Relaxed structures: amorphous SiO2/HfO2 with an oxide layer of 50% Th and 50% Ti

Each slab has the added oxide between SiO2 below and HfO2 above. Learned potentials melted, quenched and relaxed it. DFT then relaxed only its middle, for up to 12 steps.

A slab (Hf24O112Si24Th4Ti4), relaxed in r2SCAN:
168
Lattice="10.5 0 0 0 10.5 0 0 0 29" pbc="T T F"
O 3.533 9.895 5.005
O 1.272 0.677 5.094
O 3.287 2.171 5.061
O 9.991 2.781 5.448
O 3.229 7.18 5.355
Si 2.821 0.724 5.608
O 2.45 4.68 5.572
O 5.011 3.895 5.749
O 9.232 0.253 5.797
Si 0.002 1.269 5.855
O 7.404 2.807 5.904
Si 3.462 3.5 5.968
Si 3.416 8.642 6.036
Si 2.376 6.126 6.266
Si 8.826 3.444 6.376
O 0.836 6.633 6.428
O 8.62 5.064 6.475
Si 6.089 3.212 6.752
O 1.993 8.897 6.832
O 7.237 9.408 6.923
O 4.726 8.61 6.969
Si 8.752 9.887 7.097
O 3.221 0.674 7.214
O 6.768 6.92 7.168
O 9.786 8.64 7.269
O 0.48 1.343 7.415
Si 0.744 7.982 7.358
O 5.498 1.942 7.574
O 3.233 3.182 7.567
Si 7.53 5.58 7.591
Si 6.188 8.374 7.587
O 6.457 4.384 7.803
O 3.021 6.167 7.781
O 9.069 2.975 7.918
Si 3.953 1.817 8.116
O 8.807 0.345 8.416
Si 9.789 1.639 8.475
O 8.299 6.173 8.903
O 1.106 7.553 8.89
O 6.45 8.238 9.203
Si 2.397 6.626 9.255
O 3.925 1.682 9.679
Si 7.553 7.227 9.927
O 9.973 1.792 10.056
O 1.946 5.341 10.121
O 3.401 7.48 10.218
O 8.359 3.878 10.786
O 8.575 8.115 10.786
O 6.772 6.155 10.888
O 4.714 9.616 11.093
Si 3.504 1.913 11.21
Si 9.541 2.851 11.202
O 0.411 3.632 11.406
Si 1.789 4.431 11.44
O 2.29 0.913 11.477
O 3.073 3.432 11.517
Si 3.788 8.344 11.531
Si 7.338 4.838 11.627
O 7.066 0.166 11.914
O 6.072 3.943 12.072
Si 5.511 0.054 12.166
O 4.792 1.534 12.151
O 2.533 8.955 12.365
O 9.07 2.027 12.531
Th 8.848 9.455 12.505
O 4.657 7.482 12.632
O 0.312 10.273 12.645
Si 1.885 10.419 12.698
O 1.655 5.214 12.841
O 8.163 5.315 12.96
O 5.289 9.833 13.635
O 7.133 7.988 13.701
Ti 5.752 3.344 13.759
O 9.723 7.729 13.788
Si 5.504 8.216 13.818
O 2.4 0.669 14.056
Si 8.992 2.3 14.155
Ti 8.464 6.577 14.219
O 10.152 3.387 14.442
O 7.414 2.747 14.52
Ti 1.022 4.709 14.475
O 4.645 2.209 14.76
O 5.377 4.719 14.777
O 9.211 0.902 14.963
O 2.395 3.713 15.152
O 1.893 6.268 15.153
O 5.079 7.775 15.312
Ti 2.712 1.848 15.407
O 9.919 5.724 15.438
O 1.053 9.29 15.724
O 7.508 6.388 15.859
Th 3.939 5.856 16.2
Hf 0.629 7.456 16.189
Hf 10.27 0.015 16.511
O 1.198 1.682 16.492
O 9.128 8.733 16.497
Th 5.844 2.297 16.739
O 3.686 1.408 17.015
Th 6.898 8.346 16.991
Hf 8.748 5.395 17.137
O 6.585 0.213 17.407
O 7.323 3.936 17.487
O 2.305 7.139 17.477
O 4.513 4.025 17.577
O 10.267 6.602 17.865
O 5.096 6.942 17.873
O 1.133 10.363 18.228
O 9.008 0.239 18.333
O 9.56 3.872 18.442
Hf 2.203 1.578 18.46
O 7.86 6.807 18.454
O 2.099 3.621 18.746
O 6.079 2.216 19.144
Hf 7.175 0.302 19.338
O 6.337 8.905 19.348
Hf 7.591 3.687 19.506
Hf 2.2 7.141 19.453
Hf 4.287 3.755 19.562
Hf 9.56 7.077 19.734
Hf 5.423 7.116 19.809
O 0.696 8.425 19.827
Hf 10.369 10.347 19.786
O 0.683 1.743 19.928
Hf 0.417 3.813 19.854
O 6.03 4.973 19.855
O 3.498 1.924 20.075
O 3.535 5.585 20.141
O 0.814 5.761 20.074
O 3.669 8.319 20.085
O 8.344 1.848 20.269
O 8.729 5.253 20.336
O 8.756 8.981 20.252
O 4.761 7.094 21.848
O 4.76 0.096 21.851
O 10.011 0.086 21.865
O 4.76 3.593 21.852
O 10.013 3.587 21.868
O 10.012 7.09 21.868
O 2.232 0.09 22.046
O 2.235 3.593 22.049
O 2.232 7.092 22.045
O 7.485 0.099 22.058
O 7.487 3.596 22.056
O 7.489 7.097 22.057
Hf 3.352 1.842 22.332
Hf 3.351 5.345 22.332
Hf 3.351 8.842 22.33
Hf 8.603 1.845 22.352
Hf 8.604 5.345 22.352
Hf 8.603 8.848 22.351
Hf 0.77 0.088 23.445
Hf 6.011 0.098 23.44
Hf 0.772 3.589 23.447
Hf 6.013 3.596 23.439
Hf 0.771 7.09 23.447
Hf 6.013 7.097 23.436
O 4.722 1.849 23.808
O 9.98 1.839 23.821
O 4.72 5.35 23.806
O 9.976 5.338 23.825
O 4.72 8.847 23.804
O 9.976 8.846 23.824
O 1.922 1.839 23.864
O 7.163 1.849 23.874
O 1.919 5.344 23.864
O 7.16 5.347 23.869
O 1.92 8.837 23.864
O 7.16 8.849 23.87

A slab (Hf24O112Si24Th4Ti4), relaxed in r2SCAN:
168
Lattice="10.5 0 0 0 10.5 0 0 0 29" pbc="T T F"
O 6.418 1.572 5.218
O 6.151 4.342 5.244
O 4.098 6.416 5.219
O 1.29 6.825 5.263
O 8.534 3.008 5.391
O 9.166 7.465 5.363
O 7.341 9.453 5.525
O 0.769 2.7 5.79
Si 6.956 3.012 5.787
O 6.619 6.899 5.795
O 4.811 10.078 5.783
O 10.021 4.987 5.853
Si 5.498 5.743 5.851
Si 6.309 0.128 5.977
Si 10.364 6.546 5.993
Si 2.75 7.057 5.958
Si 7.791 7.989 6.078
O 2.642 0.963 6.248
Si 9.867 3.431 6.198
O 2.774 8.665 6.189
Si 3.431 10.082 6.612
Si 2.055 2.389 6.746
O 3.116 3.634 6.766
O 6.863 2.955 7.42
O 5.06 5.32 7.358
O 2.64 6.227 7.352
O 6.517 0.387 7.562
O 10.346 6.828 7.604
Si 3.524 4.917 7.711
O 8.091 8.083 7.685
O 9.66 3.035 7.773
O 3.594 10.123 8.218
O 1.585 2.335 8.304
Si 6.589 1.735 8.448
Si 9.029 7.041 8.524
O 8.13 5.674 8.698
O 5.067 2.056 8.964
Si 0.252 2.933 9.035
O 3.565 4.383 9.232
O 6.003 9.469 9.549
Si 4.361 9.659 9.597
O 7.601 1.641 9.689
O 0.43 4.434 9.692
Si 4.683 3.374 9.84
O 6.085 4.181 9.904
Si 7.101 5.41 9.947
O 8.984 7.853 9.906
O 3.853 8.129 10.003
O 6.191 6.792 10.096
O -0.001 1.971 10.345
Ti 7.389 8.602 10.542
O 3.929 0.168 10.807
Si 4.897 7.378 10.99
Si 7.582 1.156 11.233
O 4.162 2.789 11.242
Si 0.589 4.942 11.249
O 7.943 5.209 11.287
O 8.031 10.101 11.347
O 2.147 5.058 11.601
O 10.274 6.274 11.665
O 5.675 8.504 11.836
O 6.119 1.17 11.91
Si 4.469 1.294 11.851
Si 10.221 2.247 11.959
O 4.344 6.248 11.951
O 8.616 2.01 12.114
O 10.475 3.813 12.221
O 7.992 7.66 12.249
Si 8.748 6.216 12.296
Si 3.145 5.527 12.774
O 0.621 1.547 13.124
O 3.944 1.229 13.357
O 3.841 4.339 13.619
O 2.34 6.542 13.727
Th 6.778 9.242 13.715
O 8.671 5.581 13.754
O 8.399 0.243 14.322
Ti 4.397 2.927 14.647
O 6.02 2.018 14.717
Ti 0.761 2.202 14.911
O 9.502 2.733 14.926
O 1.808 8.889 14.92
O 5.016 9.198 14.932
Si 1.664 7.281 15.006
Ti 7.802 1.917 15.233
O 0.039 7.148 15.169
O 7.943 8.183 15.204
O 2.805 2.294 15.337
O 0.999 4.01 15.68
Th 3.391 10.343 15.674
Th 9.35 5.144 15.769
Th 9.593 9.398 15.819
O 0.894 0.718 16.008
O 7.512 3.671 16.145
O 4.549 3.873 16.333
O 2.305 6.636 16.359
O 7.897 0.896 16.681
Hf 2.595 4.12 16.896
O 4.484 0.722 17.496
O 7.878 5.871 17.565
Hf 6.458 4.164 17.746
O 2.554 9.319 17.725
O 10.461 5.953 17.77
O 7.999 9.041 17.807
O 5.349 5.908 17.936
O 0.114 9.188 17.912
O 10.316 2.021 17.995
O 5.451 8.983 17.951
Hf 6.573 0.254 18.103
O 2.554 2.53 18.128
Hf 1.471 7.365 18.194
Hf 1.284 0.682 18.324
O 6.156 2.266 18.336
Hf 6.73 7.437 18.323
O 2.491 5.313 18.501
O 8.002 3.958 19.173
Hf 4.252 2.003 19.253
Hf 3.957 9.317 19.346
Hf 9.323 5.637 19.403
O 8.095 0.479 19.496
Hf 9.174 2.314 19.517
Hf 4.102 5.852 19.531
Hf 9.25 9.182 19.484
O 2.897 7.569 19.579
O 2.819 0.508 19.685
O 4.917 3.962 19.745
O 8.128 7.382 19.755
O 5.391 0.328 19.927
O 0.122 0.356 19.949
O 0.17 7.429 19.886
O 10.421 3.968 19.997
O 5.418 7.453 19.967
O 4.173 2.184 21.582
O 9.423 2.184 21.585
O 4.173 5.686 21.582
O 9.423 5.685 21.584
O 4.174 9.184 21.581
O 9.424 9.183 21.584
O 1.451 2.181 21.784
O 6.702 2.183 21.78
O 1.451 5.681 21.782
O 6.702 5.683 21.779
O 1.452 9.182 21.781
O 6.701 9.184 21.778
Hf 0.34 0.43 22.069
Hf 5.591 0.435 22.066
Hf 0.339 3.931 22.07
Hf 5.59 3.934 22.065
Hf 0.339 7.431 22.069
Hf 5.589 7.433 22.064
Hf 2.926 2.181 23.169
Hf 8.176 2.182 23.169
Hf 2.927 5.68 23.169
Hf 8.176 5.683 23.169
Hf 2.928 9.18 23.168
Hf 8.175 9.183 23.168
O 4.224 0.433 23.538
O 9.472 0.432 23.542
O 4.222 3.933 23.537
O 9.472 3.934 23.543
O 4.223 7.434 23.54
O 9.472 7.434 23.544
O 1.782 0.43 23.594
O 7.031 0.434 23.591
O 1.781 3.931 23.597
O 7.031 3.934 23.593
O 1.783 7.431 23.594
O 7.031 7.434 23.591

A slab (Hf24O112Si24Th4Ti4), relaxed in r2SCAN:
168
Lattice="10.5 0 0 0 10.5 0 0 0 29" pbc="T T F"
O 2.559 4.74 5.126
O 4.433 6.752 5.14
O 5.259 4.156 5.196
O 10.474 4.151 5.463
Si 4.066 5.213 5.574
O 2.59 8.597 5.573
O 5.133 9.379 5.636
O 5.955 1.586 5.681
O 7.864 3.404 5.874
O 10.284 9.016 5.851
Si 4.122 8.143 5.979
Si 6.244 3.152 6.06
Si 1.242 4.993 6.078
O 0.971 6.608 6.109
O 7.634 10.082 6.137
Si 6.064 0.06 6.294
Si 1.165 8.214 6.28
Si 9.262 3.897 6.538
Si 8.955 9.348 6.777
O 3.843 5.244 7.173
O 9.126 5.378 7.18
O 8.441 7.936 7.35
O 5.896 3.523 7.606
O 1.379 4.453 7.63
O 4.256 7.725 7.577
O 5.434 0.229 7.794
O 9.848 2.943 7.753
O 1.408 8.662 7.814
O 6.817 6.023 7.954
Si 8.358 6.497 8.03
O 9.446 10.3 7.991
Si 3.867 6.323 8.367
Si 0.545 3.571 8.727
Si 6.134 4.733 8.668
O 3.328 9.733 9.047
Si 2.261 8.53 9.193
Si 4.835 10.328 9.227
O 2.692 6.889 9.308
O 4.828 5.451 9.373
O 8.723 6.498 9.57
Si 9.655 10.23 9.561
O 1.312 2.668 9.8
O 7.294 4.324 9.805
O 10.096 4.417 9.772
O 5.701 9.143 9.92
O 0.549 0.271 10.132
O 4.859 1.14 10.224
O 9.535 8.696 10.186
Si 8.703 5.061 10.307
O 8.318 0.202 10.441
O 1.691 8.507 10.721
Si 8.528 9.294 11.31
Si 1.24 3.069 11.432
O 2.203 4.36 11.43
Si 5.748 8.805 11.526
Ti 1.489 10.175 11.665
O 3.235 10.389 11.661
Si 4.554 0.828 11.812
O 7.313 8.388 11.813
O 8.863 5.386 11.876
O 4.605 7.765 11.893
Th 2.837 6.376 12.051
O 1.54 1.635 12.225
O 10.421 3.437 12.339
O 5.658 10.244 12.316
O 4.586 5.101 12.526
O 9.538 9.786 12.528
O 4.264 1.953 12.915
Si 9.884 4.824 13.044
O 1.645 9.378 13.419
O 0.718 5.689 13.467
O 8.231 1.417 13.556
Ti 4.607 3.85 13.724
Si 9.166 0.155 13.834
O 6.411 3.206 13.993
O 2.73 3.678 14.124
O 8.968 4.672 14.359
O 2.801 7.169 14.449
Th 2.226 1.554 14.5
Si 7.134 1.923 14.645
O 0.029 0.573 14.652
Si 2.332 8.683 14.722
O 6.221 0.591 14.978
O 8.52 9.66 14.955
O 4.801 4.862 15.237
O 3.458 9.806 15.203
Th 1.885 5.12 15.644
Th 7.131 5.077 15.56
O 7.355 7.227 15.875
O 1.145 8.623 15.9
O 7.742 2.477 16.041
O 1.062 2.81 15.976
Ti 4.976 0.125 16.14
O 4.101 1.753 16.056
Hf 9.987 9.751 16.194
O 0.414 5.869 17.105
O 5.373 9.183 17.466
O 9.799 0.644 17.614
O 8.246 5.538 17.609
O 5.908 1.109 17.745
O 5.985 3.715 17.746
O 2.615 3.762 17.697
O 9.569 8.403 17.655
O 2.838 6.438 17.751
Hf 7.623 7.467 17.78
O 2.46 1.146 17.918
Hf 0.832 2.481 18.027
O 9.458 3.254 18.021
O 5.741 6.625 17.975
Hf 1.022 7.575 18.037
O 2.677 8.84 17.971
Hf 4.222 2.504 18.09
Hf 7.621 2.482 18.113
Ti 4.221 7.783 18.392
O 7.636 9.164 19.125
Hf 9.417 4.943 19.244
Hf 2.55 5.069 19.33
Hf 6.032 5.115 19.348
Hf 5.946 10.27 19.31
Hf 9.482 10.159 19.388
Hf 2.458 10.299 19.387
O 0.822 3.944 19.48
O 0.713 9.142 19.477
O 4.275 3.953 19.588
O 7.762 1.13 19.689
O 4.261 1.205 19.741
O 7.674 3.87 19.669
O 0.761 6.468 19.717
O 0.665 1.168 19.78
O 7.779 6.476 19.801
O 4.313 9.098 19.771
O 4.183 6.493 19.853
O 2.486 0.056 21.443
O 5.985 0.057 21.443
O 9.488 0.057 21.444
O 2.485 5.307 21.442
O 5.986 5.308 21.442
O 9.487 5.307 21.441
O 2.486 2.582 21.635
O 5.986 2.583 21.637
O 9.484 2.583 21.635
O 2.485 7.834 21.634
O 5.986 7.834 21.637
O 9.485 7.833 21.635
Hf 0.734 1.467 21.925
Hf 4.235 1.467 21.926
Hf 7.735 1.468 21.926
Hf 0.735 6.718 21.924
Hf 4.235 6.719 21.924
Hf 7.735 6.719 21.924
Hf 2.486 4.053 23.024
Hf 5.986 4.054 23.025
Hf 9.486 4.054 23.025
Hf 2.486 9.303 23.026
Hf 5.987 9.304 23.027
Hf 9.487 9.303 23.027
O 0.737 0.098 23.4
O 4.236 0.097 23.401
O 7.735 0.096 23.4
O 0.735 2.906 23.448
O 0.735 5.348 23.398
O 4.235 5.348 23.398
O 7.737 5.347 23.398
O 0.736 8.155 23.45
O 4.235 8.156 23.45
O 4.236 2.907 23.451
O 7.735 2.906 23.453
O 7.736 8.155 23.452

A slab (Hf24O112Si24Th4Ti4), relaxed in r2SCAN:
168
Lattice="10.5 0 0 0 10.5 0 0 0 29" pbc="T T F"
O 8.712 0.802 5.059
O 3.571 0.845 5.226
O 0.924 1.578 5.174
O 3.072 6.178 5.215
O 9.361 3.34 5.301
O 2.744 3.464 5.315
O 8.337 8.736 5.5
O 6.132 10.405 5.457
Si 9.87 1.815 5.639
O 0.664 5.128 5.622
Si 2.43 1.911 5.743
O 8.807 6.131 5.71
O 4.128 8.732 5.685
Si 7.721 10.218 5.803
Si 2.249 4.91 5.863
Si 9.651 4.77 6.045
Si 4.583 10.281 5.984
Si 3.612 7.319 6.271
Si 8.448 7.494 6.541
O 4.711 6.505 7.149
O 9.931 1.533 7.242
O 7.008 7.413 7.235
O 2.352 7.602 7.281
O 2.51 1.845 7.37
O 7.852 10.403 7.415
O 2.392 4.998 7.488
O 4.439 0.126 7.587
O 9.295 4.494 7.617
O 9.434 7.773 7.819
O 7.606 2.42 7.911
O 6.715 4.896 7.999
Si 6.062 6.389 8.01
Si 8.604 1.15 8.096
Si 2.115 6.365 8.32
Si 3.667 1.329 8.389
Si 7.96 3.932 8.37
O 4.771 2.489 8.765
O 0.739 6.594 9.133
Si 9.809 7.32 9.295
O 5.716 6.853 9.499
O 8.976 0.636 9.556
O 3.164 6.228 9.581
O 3.036 0.913 9.806
O 8.727 6.313 9.889
O 8.092 3.913 10.016
O 0.698 2.446 10.337
O 5.155 4.477 10.301
Si 4.58 5.991 10.302
O 9.628 8.586 10.278
Si 5.066 2.852 10.373
O 0.906 10.319 10.415
Si 9.822 10.148 10.547
Si 1.686 1.214 10.643
O 6.179 1.808 10.925
Si 8.33 5.232 11.005
O 3.927 2.767 11.573
O 4.621 6.616 11.793
O 9.232 0.205 11.942
O 7.111 5.797 11.896
O 9.476 4.771 12.021
O 6.603 8.431 12.235
Th 6.899 0.159 12.332
O 1.825 1.434 12.278
Th 10.096 2.707 12.302
Si 6.089 6.928 12.48
Ti 3.026 2.643 13.123
O 7.859 1.964 13.456
O 1.602 3.906 13.608
O 5.784 6.586 14.06
O 5.531 10.375 14.123
O 4.163 3.966 14.281
O 10.232 1.871 14.384
O 3.35 1.601 14.546
O 0.032 5.772 14.613
O 2.741 6.176 14.626
O 8.453 10.232 14.631
Si 8.756 1.334 14.661
Si 1.504 5.121 14.736
Ti 4.489 5.623 14.876
O 8.199 4.437 15.256
Si 9.187 5.73 15.507
O 8.466 7.139 15.45
Ti 4.871 10.212 15.717
O 3.071 9.715 15.941
O 8.345 1.749 16.21
Th 3.411 2.886 16.322
O 1.633 4.502 16.271
Th 8.417 9.03 16.48
O 5.207 1.348 16.637
O 4.82 4.991 16.609
O 5.925 8.93 16.572
O 0.468 9.081 16.566
Si 1.703 10.138 16.635
O 1.371 1.233 16.684
Ti 8.471 3.463 16.791
O 9.599 5.198 17.038
O 7.135 3.536 18.033
O 9.27 7.605 18.207
O 9.756 3.046 18.294
Hf 0.715 4.857 18.332
O 6.867 6.78 18.323
O 1.88 3.145 18.374
O 1.465 6.732 18.422
O 1.874 10.074 18.351
O 7.105 10.238 18.376
O 4.558 3.159 18.491
O 4.357 6.865 18.515
O 9.769 10.357 18.486
Hf 5.635 5.161 18.561
O 4.531 10.241 18.558
Hf 5.765 1.388 18.652
Hf 0.615 1.463 18.711
Hf 5.731 8.495 18.702
Hf 0.502 8.494 18.753
Hf 8.431 3.387 19.942
Hf 8.327 6.828 19.854
O 7.311 1.664 19.992
Hf 3.188 3.224 20.01
Hf 3.013 6.722 19.984
Hf 3.183 10.174 20.036
Hf 8.413 10.321 19.982
O 2.017 4.926 20.068
O 7.225 5.015 20.088
O 9.809 5.099 20.054
O 2.038 1.422 20.16
O 7.226 8.537 20.173
O 4.528 5.004 20.346
O 1.985 8.485 20.252
O 4.588 1.487 20.418
O 9.832 1.575 20.426
O 4.532 8.531 20.45
O 9.8 8.558 20.455
O 3.418 3.275 22.067
O 8.672 3.294 22.067
O 3.423 6.765 22.073
O 8.675 6.793 22.066
O 3.417 10.288 22.076
O 8.67 10.282 22.075
O 0.695 3.287 22.269
O 5.947 3.284 22.255
O 0.702 6.787 22.266
O 5.948 6.781 22.256
O 0.696 10.284 22.281
O 5.942 10.285 22.271
Hf 4.826 1.536 22.557
Hf 10.083 1.537 22.559
Hf 4.827 5.031 22.551
Hf 10.082 5.039 22.552
Hf 4.834 8.53 22.555
Hf 10.083 8.534 22.564
Hf 7.411 3.289 23.647
Hf 7.416 6.784 23.648
Hf 2.167 3.283 23.656
Hf 2.166 6.779 23.658
Hf 2.167 10.282 23.665
Hf 7.414 10.286 23.655
O 3.457 1.536 24.033
O 8.703 1.543 24.021
O 3.456 5.022 24.027
O 8.703 5.043 24.018
O 3.458 8.526 24.021
O 8.706 8.535 24.031
O 1.016 1.537 24.09
O 6.264 1.542 24.08
O 1.013 5.037 24.085
O 6.262 5.035 24.077
O 1.018 8.529 24.095
O 6.267 8.532 24.079

A slab (Hf24O112Si24Th4Ti4), relaxed in r2SCAN:
168
Lattice="10.5 0 0 0 10.5 0 0 0 29" pbc="T T F"
O 4.519 5.859 5.063
O 6.736 7.377 5.202
O 4.384 8.617 5.165
O 4.951 3.143 5.398
O 8.844 5.83 5.54
O 5.227 0.574 5.6
Si 5.155 7.275 5.586
O 8.979 3.137 5.739
O 2.621 10.382 5.852
O 0.638 4.596 5.997
Si 4.517 4.554 6.054
Si 8.043 7.101 6.137
Si 4.161 9.939 6.071
O 8.569 0.456 6.246
O 9.036 8.365 6.199
O 1.422 2.11 6.307
Si 9.541 4.578 6.256
Si 5.426 1.963 6.415
O 3.075 4.313 6.748
Si 8.461 1.982 6.761
Si 1.598 0.597 6.888
Si 1.624 3.633 6.861
O 6.899 2.22 6.98
Si 9.264 9.726 7.035
O 0.322 10.137 7.08
O 5.689 4.797 7.161
O 5.017 7.252 7.213
O 7.51 6.721 7.635
O 4.37 9.854 7.711
O 4.508 1.939 7.769
O 9.303 4.631 7.89
Si 6.006 6.187 7.933
O 9.339 2.092 8.143
O 2.257 0.732 8.366
O 1.1 3.578 8.414
O 8.564 9.489 8.503
Si 3.866 0.668 8.552
Si 10.008 3.449 8.775
O 5.759 6.089 9.49
Si 8.459 9.285 10.069
O 4.173 0.495 10.168
O 9.736 3.687 10.327
O 7.87 7.809 10.35
O 3.349 5.998 10.36
O 7.551 0.009 10.617
Si 4.879 5.723 10.776
O 1.291 7.578 10.818
O 9.894 9.427 10.813
O 1.98 10.027 11.009
O 7.314 2.697 11.16
O 5.178 4.19 11.242
O 1.295 4.875 11.326
Si 2.092 6.266 11.327
Si 0.817 8.995 11.421
Si 10.214 4.683 11.519
O 7.406 5.381 11.502
O 9.672 6.215 11.507
Si 3.469 10.37 11.518
Si 8.16 6.809 11.603
Si 7.379 1.178 11.709
Si 6.656 4 11.89
O 5.219 6.657 12.053
O 4.273 9.132 12.312
O 5.941 0.919 12.423
O 8.525 1.058 12.85
O 3.304 0.697 12.947
O 9.884 3.961 12.916
O 2.506 6.605 12.856
O 7.981 7.797 12.877
O 0.619 9.165 13.046
O 6.866 3.83 13.497
Hf 4.203 7.343 13.537
Ti 5.116 0.051 13.737
O 4.271 4.307 13.966
Th 8.953 9.355 14.099
Th 8.987 2.77 14.431
O 9.993 6.979 14.536
O 6.967 10.358 14.668
O 10.261 0.876 14.757
O 4.932 8.869 14.801
Th 1.76 10.39 14.767
Si 3.047 3.93 14.926
O 2.488 8.001 14.973
O 2.36 2.428 15.068
O 1.871 5.035 15.057
O 5.453 6.404 15.092
O 4.734 1.119 15.161
Ti 1.213 6.736 15.217
Hf 5.931 4.361 15.36
O 8.181 5.064 15.628
O 7.09 2.61 15.651
O 7.686 7.968 15.846
Ti 9.006 6.551 16.058
Ti 5.863 7.925 16.085
O 0.152 9.131 16.093
Hf 6.502 0.852 16.344
O 4.013 3.869 16.31
O 3.04 10.361 16.711
Hf 3.477 1.929 16.789
O 0.245 6.399 16.826
O 5.904 9.532 17.385
O 8.074 0.595 17.502
O 6.27 4.363 17.493
O 5.043 7.291 17.715
O 5.244 1.729 17.76
O 2.135 7.567 17.939
O 2.037 2.236 18.032
O 8.836 7.489 18.029
Hf 0.288 8.603 18.035
Hf 3.544 8.977 18.231
O 8.635 3.141 18.26
Hf 7.606 9.217 18.599
Si 7.245 3.853 18.658
O 1.626 9.869 18.847
O 9.484 9.913 19.032
Hf 8.806 1.405 19.369
O 3.995 5.073 19.521
Th 1.962 5.857 19.469
Hf 5.375 6.399 19.546
O 10.433 4.992 19.585
O 7.284 5.242 19.573
O 3.914 10.399 19.57
Hf 1.97 1.179 19.664
Hf 5.306 1.27 19.73
Hf 9.056 6.312 19.721
O 7.069 0.152 19.879
O 6.91 2.728 19.918
O 0.178 7.589 20.007
O 3.801 7.718 20.021
O 7.111 7.814 20.039
O 0.13 1.971 20.074
O 3.647 2.377 20.203
O 1.9 6.565 21.738
O 5.393 6.561 21.742
O 8.892 6.562 21.739
O 1.903 1.309 21.763
O 5.396 1.307 21.764
O 8.89 1.307 21.765
O 1.9 3.836 21.948
O 1.902 9.092 21.936
O 5.405 9.09 21.939
O 8.9 9.091 21.937
O 5.395 3.833 21.959
O 8.896 3.833 21.954
Hf 0.148 2.721 22.246
Hf 0.151 7.976 22.217
Hf 3.652 7.973 22.218
Hf 7.15 7.972 22.221
Hf 3.647 2.718 22.25
Hf 7.145 2.719 22.252
Hf 1.903 0.051 23.34
Hf 5.403 0.051 23.343
Hf 8.9 0.051 23.342
Hf 1.899 5.314 23.327
Hf 5.396 5.314 23.334
Hf 8.897 5.313 23.329
O 0.149 1.347 23.716
O 3.649 1.345 23.725
O 7.145 1.347 23.726
O 0.147 6.605 23.688
O 3.645 6.605 23.696
O 7.145 6.606 23.697
O 0.15 4.166 23.763
O 3.644 4.163 23.771
O 7.148 4.166 23.769
O 0.152 9.403 23.755
O 3.653 9.402 23.755
O 7.154 9.402 23.76
